Relaxed structures from a DFT study of these cases:
- an O vacancy with 2 N in place of 2 O beside it near the interface of amorphous Al2O3 on amorphous InGaZnO4
- an O vacancy near the interface of amorphous Al2O3 on amorphous InGaZnO4

They can include metastable forms and reference structures, such as a clean host or a free molecule. Learned potentials proposed many of the starting structures, and made any amorphous part.

A periodic cell (Al52Ga20In20N2O155Zn20, charge +2), relaxed in r2SCAN:
269
Lattice="11 0 0 0 11 0 0 0 25.6374" pbc="T T T"
O 7.635 9.447 0.19
O 0.239 9.861 0.279
Ga 8.278 3.743 0.384
In 2.588 3.909 0.5
O 5.697 7.139 0.56
Zn 3.591 0.475 0.733
Zn 7.042 0.184 0.82
Ga 5.696 5.263 1.137
O 9.006 5.316 1.074
In 10.983 6.086 1.068
In 3.582 7.483 1.097
O 1.389 7.676 1.083
In 9.432 9.028 1.085
O 5.919 3.145 1.222
O 3.844 5.36 1.294
O 3.095 2.161 1.619
O 9.089 2.639 1.62
Zn 10.989 2.867 1.633
O 3.357 9.714 1.573
O 0.382 0.951 1.742
Zn 1.489 9.596 1.867
O 0.978 4.445 2.077
O 5.758 0.224 2.318
O 9.697 7.478 2.491
O 8.778 10.565 2.472
Ga 5.812 2.033 2.623
O 6.426 5.518 2.872
Zn 8.489 5.774 2.971
Ga 10.369 0.265 3.121
O 4.365 7.645 3.084
Ga 2.854 1.979 3.427
O 0.398 9.677 3.474
In 4.323 9.827 3.487
Zn 8.865 2.796 3.554
O 1.14 6.671 3.634
O 7.189 1.972 3.837
O 4.603 2.622 3.909
Ga 1.371 4.829 3.917
Ga 10.796 7.894 3.942
Zn 5.04 4.639 4.02
O 2.896 0.286 4.069
O 9.366 4.495 4.239
O 1.574 2.955 4.253
Zn 2.95 7.058 4.307
In 6.088 7.294 4.331
In 7.47 10.878 4.286
O 6.093 9.357 4.448
O 10.086 1.401 4.526
O 3.232 5.113 4.535
O 7.984 6.855 5.006
Zn 1.627 10.119 5.014
O 3.02 8.794 5.12
O 6.207 4.15 5.542
Ga 5.695 2.357 5.558
Zn 0.104 2.886 5.616
O 8.847 10.065 5.637
O 10.707 8.046 5.724
O 0.854 4.862 5.831
O 6.593 0.854 6.017
In 8.316 4.939 5.972
O 5.053 6.761 6.111
In 2.775 4.025 6.371
O 4.091 2.288 6.57
In 9.842 0.496 6.744
Zn 0.327 6.478 6.723
In 8.748 8.2 6.664
O 0.909 10.695 6.72
O 9.69 2.62 7.035
In 3.93 8.264 6.959
Zn 2.714 0.869 7.105
O 1.467 2.502 7.132
Zn 5.651 5.349 7.382
O 9.45 6.218 7.372
O 4.16 10.352 7.355
O 1.811 7.605 7.58
O 7.428 4.431 7.806
O 7.015 8.764 7.789
In 6.374 10.796 7.766
Ga 0.858 9.21 7.858
O 3.971 4.482 8.023
O 8.417 0.394 8.341
O 10.14 8.871 8.434
In 8.039 2.555 8.526
Ga 4.344 2.686 8.536
O 6.014 1.885 8.619
In 0.228 3.047 8.748
Zn 8.547 5.514 9.02
O 3.281 1.149 9.1
O 4.2 8.275 9.088
O 10.917 1.036 9.297
O 5.912 6.072 9.267
O 1.931 9.707 9.343
Ga 3.847 10.165 9.262
Zn 2.228 7.519 9.561
O 9.467 3.832 9.654
In 6.313 8.11 9.65
O 5.646 10.406 9.892
Zn 1.59 0.505 10.02
O 1.634 3.879 10.025
Ga 9.976 7.907 10.036
O 8.303 7.065 10.201
In 9.341 0.183 10.341
Ga 4.67 5.261 10.319
O 4.494 3.392 10.39
O 0.449 6.882 10.35
Zn 5.983 1.383 10.549
O 7.911 1.73 10.61
O 3.163 6.347 10.775
Ga 2.839 2.988 11.19
O 9.733 9.349 11.206
O 2.123 1.372 11.633
In 1.15 5.288 11.598
In 9.148 3.006 11.687
O 3.402 9.368 11.764
Ga 4.201 7.497 11.937
O 5.401 5.904 12.011
Zn 7.52 6.357 11.97
O 5.888 8.452 11.957
O 10.023 0.956 12.338
O 5.177 1.237 12.268
Zn 5.059 10.326 12.268
O 0.019 3.478 12.367
O 8.166 4.649 12.455
O 2.753 4.156 12.602
Ga 0.783 1.305 12.861
Ga 9.784 8.973 13.011
O 8.288 7.819 13.202
Ga 2.266 9.156 13.227
O 0.53 8.301 13.331
Zn 4.328 4.85 13.37
O 3.198 7.395 13.456
O 0.382 5.602 13.551
Ga 5.954 2.025 13.689
O 7.817 2.225 13.71
Ga 6.658 8.457 13.764
O 1.44 10.774 13.778
O 5.866 3.847 14.047
Al 10.986 3.967 14.141
Al 7.73 4.113 14.076
O 6.298 10.224 14.069
O 0.463 2.172 14.465
Al 0.613 6.982 14.532
O 9.513 10.059 14.489
In 9.367 1.191 14.743
O 9.346 3.804 14.955
O 7.446 5.642 15.011
O 3 9.255 15.117
Al 3.582 7.509 15.249
O 5.646 7.636 15.161
O 4.058 5.676 15.301
O 5.346 1.443 15.38
O 10.17 7.315 15.467
Al 1.772 10.46 15.505
Al 5.774 5.621 15.747
O 1.916 6.753 15.666
Al 6.255 10.945 15.674
O 3.029 3.34 15.833
O 0.719 4.248 15.867
Al 9.772 9.015 15.896
Al 2.409 5.027 16.032
Al 8.663 6.523 16.021
Al 1.316 2.498 16.114
O 7.88 0.474 16.22
O 2.103 0.937 16.328
O 8.151 8.294 16.326
Al 4.599 2.748 16.393
O 0.379 9.677 16.413
O 10.425 2.008 16.737
Al 9.646 3.703 16.803
O 5.715 4.079 16.794
O 5.583 9.75 16.827
Al 6.471 8.105 16.894
O 6.419 6.357 17.284
O 3.89 7.682 17.257
N 8.949 5.368 17.381
O 8 3.034 17.55
Al 4.143 9.332 17.727
Al 7.931 1.321 17.775
Al 7.168 4.667 17.753
O 4.267 1.871 17.889
O 2.323 5.264 17.874
O 2.7 10.177 17.853
Al 2.594 1.046 18.143
O 1.583 2.597 18.073
Al 0.964 9.603 18.117
Al 2.782 6.87 18.347
O 6.499 0.611 18.566
Al 10.856 1.86 18.6
O 10.5 3.714 18.59
O 1.389 7.895 18.687
O 6.759 8.458 18.685
O 10.277 9.164 18.78
O 0.83 0.262 18.86
O 9.262 0.914 18.868
Al 1.268 4.207 18.856
Al 9.576 5.231 19.105
Al 5.093 1.506 19.422
Al 6.394 10.079 19.48
O 9.12 6.982 19.648
Al 10.793 7.619 19.575
O 4.58 9.353 19.581
N 7.084 5.226 19.727
Al 7.421 7.182 19.725
Al 9.451 10.398 19.716
O 0.199 5.683 19.846
O 3.34 0.999 19.935
O 3.825 6.606 19.905
O 8.401 4.525 20.334
O 0.448 2.032 20.421
O 2.181 4.119 20.413
O 7.904 10.001 20.435
O 6.063 2.615 20.483
Al 0.922 0.303 20.727
Al 4.755 7.926 20.676
O 5.569 0.196 20.794
O 2.074 9.881 20.885
Al 6.152 4.278 21.038
Al 3.755 10.589 20.952
Al 3.137 5.435 21.096
O 6.499 7.968 21.22
O 10.358 10.547 21.166
O 0.199 7.764 21.269
Al 1.359 2.98 21.52
O 4.49 4.468 21.701
Al 0.267 5.954 21.7
Al 6.636 1.462 21.838
Al 1.751 8.392 21.902
O 3.707 8.389 22.007
O 2.008 6.362 22.073
Al 7.575 9.403 22.061
O 8.268 2.268 22.262
Al 8.77 4.205 22.348
O 0.261 4.07 22.407
O 0.986 0.634 22.525
O 7.076 4.743 22.498
O 9.649 5.929 22.604
O 2.65 2.542 22.682
O 3.866 0 22.773
O 9.065 8.999 22.91
Al 10.589 10.313 22.912
O 6.904 10.878 22.873
Al 4.199 3.285 23.018
O 5.626 2.243 23.124
Al 2.447 0.865 23.382
O 0.878 9.084 23.354
O 4.962 6.362 23.511
Al 9.277 7.37 23.625
Al 4.163 7.858 23.652
Al 6.508 5.73 23.837
Al 5.339 10.797 23.773
Al 8.792 1.796 23.911
O 9.325 3.603 24.136
O 9.988 0.509 24.212
Al 0.126 3.875 24.216
O 7.592 7.116 24.155
O 5.421 9.053 24.16
O 2.832 8.011 24.729
O 4.162 3.423 24.754
O 2.145 0.459 25.021
O 10.339 7.55 25.039
Al 1.055 8.4 25.02
Al 5.759 2.537 25.104
O 1.04 5.088 25.063
O 7.546 1.927 25.167
O 6.703 4.606 25.198
Al 6.611 8.205 25.196
O 5.244 0.731 25.266
O 0.552 2.521 25.255
Al 0.439 0.7 25.551

A periodic cell (Al52Ga20In20N2O155Zn20, charge +2), relaxed in r2SCAN:
269
Lattice="11 0 0 0 11 0 0 0 25.6374" pbc="T T T"
O 7.549 9.477 0.237
O 0.235 9.886 0.242
Ga 8.284 3.754 0.342
In 2.523 3.943 0.57
Zn 6.959 0.25 0.743
Zn 3.509 0.534 0.706
O 5.663 7.165 0.655
Ga 5.656 5.284 1.127
O 8.947 5.332 1.109
In 3.543 7.507 1.108
O 1.362 7.704 1.138
In 9.385 9.065 1.059
O 5.817 3.213 1.218
In 10.928 6.122 1.158
O 3.805 5.381 1.362
O 9.066 2.659 1.625
Zn 10.972 2.869 1.647
O 3.313 9.803 1.623
O 0.37 0.945 1.738
O 3.044 2.178 1.685
Zn 1.433 9.634 1.846
O 0.913 4.462 2.179
O 5.81 0.283 2.394
O 9.629 7.536 2.539
O 8.751 10.603 2.45
Ga 5.772 2.113 2.619
O 6.373 5.549 2.895
Zn 8.434 5.819 2.969
Ga 10.329 0.287 3.091
O 4.279 7.692 3.109
Ga 2.822 2.018 3.484
Zn 8.846 2.877 3.529
O 0.374 9.723 3.503
In 4.241 9.873 3.522
O 1.037 6.705 3.722
O 7.142 2.116 3.858
O 4.572 2.695 3.93
Zn 4.958 4.702 4
Ga 1.311 4.868 3.993
Ga 10.72 7.973 3.977
In 7.345 10.919 4.138
O 2.898 0.366 4.227
O 9.371 4.558 4.252
Zn 2.857 7.112 4.298
In 6.021 7.325 4.303
O 1.584 3.009 4.358
O 10.083 1.463 4.482
O 5.998 9.384 4.496
O 3.182 5.183 4.603
O 7.922 6.889 5
O 2.931 8.831 5.144
Zn 1.565 10.181 5.052
Ga 5.714 2.438 5.523
O 8.751 10.063 5.461
O 6.165 4.257 5.565
Zn 0.134 2.942 5.681
O 10.641 8.134 5.78
O 6.565 0.896 5.947
O 0.843 4.918 5.941
In 8.325 4.995 5.968
O 5.033 6.828 6.131
In 2.786 4.099 6.45
In 9.746 0.552 6.468
O 4.147 2.386 6.626
In 8.646 8.245 6.574
O 0.795 10.767 6.74
Zn 0.287 6.558 6.755
In 3.87 8.312 6.946
O 9.722 2.644 7.023
Zn 2.756 0.946 7.088
O 1.51 2.532 7.189
Zn 5.685 5.395 7.326
O 4.13 10.412 7.323
O 9.396 6.322 7.396
O 1.73 7.711 7.621
In 6.347 10.828 7.667
O 7.444 4.445 7.79
O 7.027 8.821 7.776
Ga 0.793 9.32 7.908
O 8.432 0.426 8.135
O 4.033 4.558 8.096
In 8.095 2.559 8.513
O 6.086 1.891 8.646
Ga 4.419 2.715 8.574
O 10.108 9.087 8.669
In 0.245 3.07 8.793
Zn 8.533 5.546 9.03
O 3.331 1.18 9.131
O 4.191 8.337 9.065
O 5.954 6.142 9.199
Ga 3.87 10.238 9.239
O 1.943 9.787 9.354
O 10.926 1.179 9.617
O 9.438 3.838 9.63
Zn 2.241 7.654 9.58
In 6.323 8.174 9.642
O 5.708 10.391 9.801
O 1.723 3.929 9.965
In 9.36 10.92 9.975
Zn 1.637 0.545 10.106
Ga 4.647 5.298 10.178
O 8.316 7.106 10.226
Ga 9.985 7.948 10.188
O 4.547 3.432 10.388
O 0.488 6.965 10.374
Zn 6.13 1.266 10.538
O 8.078 1.512 10.58
O 3.192 6.418 10.724
Ga 2.881 3.015 11.163
O 9.77 9.414 11.355
In 1.239 5.373 11.541
O 2.196 1.414 11.696
In 9.235 2.839 11.682
O 3.432 9.381 11.78
O 5.455 5.949 11.893
Zn 7.551 6.309 11.944
Ga 4.256 7.529 11.914
O 5.936 8.501 11.969
O 5.257 1.224 12.216
O 0.026 3.668 12.166
O 8.234 4.585 12.34
Zn 5.058 10.338 12.387
O 2.838 4.252 12.515
O 10.124 1.095 12.814
Ga 0.954 1.274 13.027
O 8.364 7.776 13.223
Ga 9.826 9.009 13.174
Zn 4.394 4.928 13.3
Ga 2.321 9.129 13.262
O 0.574 8.31 13.418
O 3.291 7.364 13.453
Ga 5.969 2.097 13.625
O 0.645 5.633 13.603
Ga 6.761 8.475 13.748
O 7.822 2.252 13.783
O 5.939 3.924 13.836
Al 0.127 4.001 13.918
O 1.55 10.753 13.864
Al 7.835 4.114 13.987
O 6.364 10.228 14.07
O 1.041 2.543 14.323
Al 0.705 7.002 14.627
O 9.491 9.954 14.727
In 9.319 1.103 14.827
O 9.549 3.878 14.777
O 7.527 5.623 14.969
O 3.178 9.255 15.047
O 5.786 7.604 15.193
O 5.289 1.468 15.264
O 4.162 5.722 15.27
Al 3.684 7.534 15.272
O 10.289 7.244 15.631
Al 1.992 10.439 15.58
Al 6.222 0.01 15.652
Al 5.868 5.698 15.686
O 2.034 6.803 15.736
O 3.145 3.418 15.793
Al 1.535 2.537 16.046
Al 8.746 6.441 16.022
O 0.806 4.305 16.105
Al 2.551 5.078 16.052
Al 9.894 8.948 16.181
O 7.761 0.639 16.292
O 2.304 0.982 16.269
Al 4.644 2.736 16.356
O 8.218 8.17 16.393
O 0.573 9.638 16.362
O 10.51 1.956 16.482
O 5.846 4.049 16.49
Al 10.128 3.762 16.57
O 5.578 9.776 16.728
Al 6.511 8.216 16.844
N 8.943 5.043 17.222
O 4.033 7.692 17.282
Al 7.271 4.348 17.441
O 6.589 6.285 17.42
O 2.825 10.184 17.724
O 2.63 5.206 17.838
O 4.374 1.952 17.898
Al 4.288 9.334 17.856
Al 7.805 1.238 17.974
O 1.644 2.542 18.02
Al 2.721 1.049 18.114
Al 1.103 9.582 18.057
O 7.559 2.91 18.28
Al 2.82 6.874 18.312
O 10.184 9.038 18.446
O 10.511 3.506 18.472
Al 10.918 1.753 18.573
Al 1.294 4.256 18.631
O 1.463 7.957 18.61
O 6.733 8.553 18.638
O 6.416 0.422 18.698
O 9.338 0.774 18.723
O 0.88 0.17 18.81
O 0.262 5.756 18.938
Al 9.644 5 19.049
Al 7.227 6.932 19.058
Al 10.749 7.438 19.238
O 8.933 6.727 19.283
Al 5.147 1.532 19.477
Al 9.482 10.255 19.608
O 4.571 9.306 19.675
Al 6.371 9.96 19.813
O 3.389 0.903 19.865
O 3.572 6.63 19.937
O 1.925 4.166 20.347
N 6.035 6.195 20.284
O 0.447 1.884 20.41
O 8 10.108 20.501
O 5.93 2.829 20.554
Al 0.945 0.175 20.701
O 9.623 4.69 20.831
Al 4.862 7.711 20.782
O 5.572 0.34 20.93
O 2.081 9.767 20.857
Al 3.764 10.495 20.944
O 0.024 7.526 20.976
O 10.439 10.308 21.046
Al 5.88 4.527 21.126
Al 2.888 5.451 21.085
Al 1.248 2.962 21.48
O 6.247 8.672 21.461
Al 10.942 5.804 21.728
O 4.223 4.543 21.825
Al 1.617 8.192 21.775
Al 6.559 1.631 21.896
O 3.587 8.163 22.008
O 1.717 6.285 22.075
Al 7.59 9.601 22.152
O 8.223 2.327 22.285
Al 8.85 4.176 22.373
O 7.132 4.822 22.39
O 0.944 0.446 22.52
O 2.591 2.421 22.576
O 0.304 3.966 22.572
O 3.84 10.91 22.773
Al 10.572 10.226 22.863
O 6.945 0.065 23.031
O 9.69 5.941 23.004
O 9.048 9.066 23.001
Al 4.026 3.293 23.059
O 5.551 2.393 23.182
Al 2.407 0.783 23.326
O 0.747 8.851 23.273
O 5.027 6.422 23.589
Al 4.12 7.878 23.652
Al 6.575 5.759 23.808
Al 9.252 7.448 23.767
Al 5.313 10.807 23.791
Al 8.694 1.735 23.913
O 9.968 0.518 24.19
O 9.286 3.548 24.222
O 7.567 7.168 24.241
Al 0.083 3.903 24.313
O 5.33 9.096 24.256
O 4.012 3.429 24.793
O 2.799 8.013 24.771
O 2.108 0.476 24.986
Al 1.019 8.376 25.019
Al 5.686 2.614 25.091
O 7.478 1.942 25.21
O 6.669 4.597 25.159
O 0.972 5.124 25.19
O 10.257 7.627 25.214
Al 6.53 8.224 25.235
O 5.173 0.785 25.275
O 0.557 2.548 25.333
Al 0.402 0.719 25.515

A periodic cell (Al52Ga20In20N2O155Zn20, charge +2), relaxed in r2SCAN:
269
Lattice="11 0 0 0 11 0 0 0 25.6374" pbc="T T T"
O 7.576 9.499 0.238
O 0.265 9.909 0.261
Ga 8.308 3.771 0.354
In 2.554 3.953 0.563
Zn 6.992 0.272 0.748
Zn 3.556 0.542 0.717
O 5.697 7.176 0.664
Ga 5.683 5.293 1.135
O 8.976 5.345 1.12
In 3.574 7.517 1.105
O 1.391 7.72 1.146
In 9.41 9.085 1.065
O 5.855 3.226 1.22
In 10.955 6.142 1.167
O 3.831 5.391 1.362
O 9.087 2.667 1.628
Zn 10.989 2.891 1.648
O 3.342 9.807 1.62
O 3.079 2.193 1.678
O 0.401 0.972 1.751
Zn 1.463 9.645 1.861
O 0.937 4.474 2.177
O 5.823 0.292 2.383
O 9.64 7.553 2.544
O 8.771 10.623 2.454
Ga 5.786 2.121 2.618
O 6.392 5.556 2.906
Zn 8.452 5.833 2.978
Ga 10.35 0.308 3.094
O 4.298 7.695 3.112
Ga 2.833 2.025 3.474
Zn 8.85 2.883 3.53
O 0.384 9.735 3.504
In 4.264 9.877 3.521
O 1.038 6.712 3.717
O 7.153 2.112 3.861
O 4.582 2.699 3.926
Zn 4.967 4.708 4.005
Ga 1.321 4.873 3.989
Ga 10.727 7.985 3.985
In 7.365 10.926 4.147
O 2.909 0.367 4.203
O 9.368 4.561 4.263
Zn 2.861 7.119 4.281
In 6.035 7.33 4.316
O 1.599 3.011 4.36
O 10.091 1.47 4.495
O 6.019 9.39 4.492
O 3.187 5.191 4.599
O 7.934 6.899 5.014
Zn 1.584 10.191 5.042
O 2.94 8.833 5.137
Ga 5.706 2.431 5.526
O 8.763 10.066 5.478
O 6.159 4.249 5.571
Zn 0.119 2.948 5.67
O 10.652 8.135 5.789
O 0.836 4.91 5.923
O 6.562 0.892 5.951
In 8.304 4.997 5.97
O 5.045 6.823 6.139
In 2.775 4.079 6.428
In 9.754 0.552 6.489
O 4.128 2.363 6.612
In 8.66 8.253 6.603
Zn 0.28 6.541 6.747
O 0.81 10.764 6.732
In 3.859 8.293 6.944
O 9.71 2.642 7.034
Zn 2.729 0.932 7.088
O 1.489 2.53 7.183
Zn 5.66 5.382 7.347
O 4.123 10.394 7.322
O 9.397 6.308 7.402
O 1.732 7.684 7.608
In 6.326 10.82 7.671
O 7.428 4.438 7.795
O 7.017 8.816 7.792
Ga 0.787 9.293 7.872
O 8.412 0.418 8.143
O 4.002 4.535 8.087
In 8.07 2.552 8.512
O 6.06 1.88 8.638
Ga 4.39 2.7 8.561
O 10.086 9.049 8.597
In 0.225 3.053 8.79
Zn 8.528 5.519 9.025
O 3.303 1.164 9.117
O 4.169 8.318 9.063
O 5.916 6.113 9.231
Ga 3.843 10.218 9.231
O 1.917 9.761 9.337
O 10.907 1.139 9.564
O 9.421 3.822 9.649
Zn 2.215 7.624 9.575
In 6.288 8.152 9.638
O 5.669 10.389 9.824
O 1.692 3.887 9.993
In 9.323 10.932 9.989
Zn 1.611 0.523 10.086
Ga 9.958 7.902 10.101
Ga 4.621 5.271 10.22
O 8.287 7.069 10.212
O 0.455 6.918 10.346
O 4.53 3.402 10.383
Zn 6.089 1.283 10.539
O 8.039 1.526 10.582
O 3.158 6.393 10.734
Ga 2.875 2.984 11.178
O 9.704 9.357 11.277
In 1.198 5.326 11.551
O 2.177 1.379 11.682
In 9.196 2.854 11.697
O 3.391 9.357 11.768
O 5.409 5.908 11.94
Zn 7.488 6.27 11.912
Ga 4.207 7.494 11.928
O 5.893 8.46 11.936
O 5.201 1.218 12.218
O 10.973 3.663 12.232
Zn 5.017 10.32 12.315
O 8.168 4.577 12.414
O 2.842 4.228 12.52
O 10.104 1.081 12.743
Ga 0.926 1.262 13.003
Ga 9.788 8.916 13.064
O 8.302 7.703 13.226
O 0.557 8.281 13.335
Ga 2.29 9.144 13.258
Zn 4.381 4.885 13.375
O 3.243 7.373 13.469
Ga 5.93 2.039 13.644
O 0.632 5.598 13.6
Ga 6.701 8.452 13.713
O 7.789 2.183 13.76
O 5.898 3.849 13.946
O 1.508 10.746 13.877
Al 0.095 3.987 14.019
Al 7.771 4.034 14.031
O 6.257 10.197 14.03
O 1.016 2.501 14.314
O 9.506 9.945 14.544
Al 0.693 6.995 14.561
In 9.331 1.085 14.77
O 9.476 3.809 14.825
O 3.116 9.251 15.068
O 5.8 7.609 15.198
O 7.46 5.402 15.283
O 4.103 5.733 15.297
Al 3.597 7.532 15.286
O 5.349 1.486 15.353
O 10.255 7.267 15.515
Al 1.945 10.447 15.603
Al 6.195 10.955 15.625
O 1.96 6.793 15.73
O 3.098 3.418 15.799
Al 5.743 5.815 15.898
O 0.709 4.266 16.047
Al 9.872 8.989 15.984
Al 1.47 2.506 16.053
Al 2.451 5.06 16.051
Al 8.768 6.493 16.078
O 7.845 0.288 16.198
O 2.311 0.982 16.282
Al 4.612 2.781 16.394
O 8.257 8.233 16.357
O 0.487 9.674 16.379
O 10.596 1.882 16.479
Al 9.975 3.633 16.659
O 5.708 4.16 16.766
O 5.532 9.779 16.758
Al 6.571 8.299 16.865
Al 7.424 4.351 17.03
O 8.108 2.785 17.171
N 9.015 5.193 17.342
O 3.958 7.675 17.267
O 6.567 6.505 17.423
Al 7.934 1.147 17.742
O 2.762 10.164 17.729
O 2.541 5.21 17.832
Al 4.221 9.312 17.843
O 4.34 1.954 17.911
O 1.629 2.552 18.04
Al 2.697 1.043 18.128
Al 1.018 9.584 18.09
Al 2.774 6.864 18.326
O 10.488 3.515 18.506
O 6.517 0.594 18.642
Al 10.945 1.764 18.608
O 1.428 7.95 18.612
O 10.224 9.083 18.614
O 9.351 0.816 18.736
Al 1.286 4.241 18.7
O 6.86 8.672 18.65
O 0.894 0.193 18.841
Al 9.667 5.053 19.114
Al 7.262 7.004 19.058
O 0.303 5.756 19.161
Al 10.752 7.481 19.338
O 8.958 6.782 19.374
Al 5.154 1.578 19.46
O 4.612 9.342 19.644
Al 9.491 10.318 19.672
Al 6.417 10.068 19.757
O 3.389 0.917 19.878
O 3.59 6.649 19.922
N 6.065 6.264 20.281
O 0.469 1.912 20.438
O 2.006 4.135 20.368
O 6.047 2.893 20.461
O 7.999 10.212 20.54
Al 0.972 0.201 20.731
Al 4.888 7.751 20.773
O 5.599 0.401 20.872
O 9.597 4.682 20.865
O 2.095 9.777 20.869
Al 3.779 10.508 20.936
Al 5.933 4.578 21.103
Al 2.928 5.463 21.079
O 0.028 7.576 21.069
O 10.444 10.385 21.106
Al 1.298 2.965 21.512
O 6.262 8.699 21.479
Al 10.973 5.811 21.73
O 4.28 4.562 21.802
Al 1.641 8.213 21.808
Al 6.609 1.655 21.874
O 3.617 8.188 22.006
O 1.755 6.298 22.063
Al 7.604 9.623 22.161
O 8.257 2.348 22.297
Al 8.857 4.201 22.409
O 7.149 4.851 22.4
O 0.994 0.481 22.545
O 2.643 2.443 22.601
O 0.354 3.995 22.576
O 3.885 10.93 22.759
Al 10.601 10.26 22.898
O 6.952 0.091 23.016
O 9.722 5.948 23.023
O 9.066 9.091 23.016
O 5.593 2.427 23.146
Al 4.075 3.331 23.055
Al 2.462 0.805 23.343
O 0.784 8.893 23.303
O 5.038 6.432 23.606
Al 4.148 7.897 23.653
Al 6.591 5.781 23.819
Al 9.279 7.466 23.769
Al 5.343 10.821 23.793
Al 8.733 1.759 23.923
O 10.002 0.542 24.21
O 9.321 3.565 24.232
O 7.592 7.184 24.247
Al 0.118 3.931 24.315
O 5.355 9.113 24.269
O 4.061 3.46 24.789
O 2.826 8.027 24.773
O 2.151 0.491 25
Al 1.048 8.399 25.035
Al 5.725 2.638 25.083
O 7.508 1.958 25.208
O 6.7 4.609 25.162
O 1.004 5.149 25.197
O 10.283 7.65 25.221
Al 6.559 8.242 25.245
O 5.2 0.814 25.262
O 0.598 2.572 25.335
Al 0.446 0.741 25.53
